Relaxed crystal structures

RbPr2Te3 (P-3m1), relaxed in r2SCAN+rVV10:
{"group": "P-3m1", "cell": {"a": 4.567, "c": 12.214}, "sites": [["Rb", "1a", 0, 0, 0], ["Pr", "2d", "1/3", "2/3", 0.3475], ["Te", "1b", 0, 0, 0.5], ["Te", "2d", "1/3", "2/3", 0.7985]]}

CaLa2Te3 (P-3m1), relaxed in r2SCAN+rVV10:
{"group": "P-3m1", "cell": {"a": 4.535, "c": 11.176}, "sites": [["Ca", "1a", 0, 0, 0], ["La", "2d", "1/3", "2/3", 0.3387], ["Te", "1b", 0, 0, 0.5], ["Te", "2d", "1/3", "2/3", 0.8403]]}

PbSn2Te3 (P-3m1), relaxed in r2SCAN+rVV10:
{"group": "P-3m1", "cell": {"a": 4.51, "c": 11.052}, "sites": [["Pb", "1a", 0, 0, 0], ["Sn", "2d", "1/3", "2/3", 0.3365], ["Te", "1b", 0, 0, 0.5], ["Te", "2d", "1/3", "2/3", 0.8264]]}

NaLa2Se3 (P-3m1), relaxed in r2SCAN+rVV10:
{"group": "P-3m1", "cell": {"a": 4.302, "c": 10.462}, "sites": [["Na", "1a", 0, 0, 0], ["La", "2d", "1/3", "2/3", 0.3278], ["Se", "1b", 0, 0, 0.5], ["Se", "2d", "1/3", "2/3", 0.8321]]}

KLa2Se3 (P-3m1), relaxed in r2SCAN+rVV10:
{"group": "P-3m1", "cell": {"a": 4.346, "c": 11.148}, "sites": [["K", "1a", 0, 0, 0], ["La", "2d", "1/3", "2/3", 0.3398], ["Se", "1b", 0, 0, 0.5], ["Se", "2d", "1/3", "2/3", 0.808]]}

KPr2Te3 (P-3m1), relaxed in r2SCAN+rVV10:
{"group": "P-3m1", "cell": {"a": 4.551, "c": 11.876}, "sites": [["K", "1a", 0, 0, 0], ["Pr", "2d", "1/3", "2/3", 0.3426], ["Te", "1b", 0, 0, 0.5], ["Te", "2d", "1/3", "2/3", 0.8084]]}

LiLa2Se3 (P-3m1), relaxed in r2SCAN+rVV10:
{"group": "P-3m1", "cell": {"a": 4.259, "c": 10.077}, "sites": [["Li", "1a", 0, 0, 0], ["La", "2d", "1/3", "2/3", 0.3195], ["Se", "1b", 0, 0, 0.5], ["Se", "2d", "1/3", "2/3", 0.8489]]}
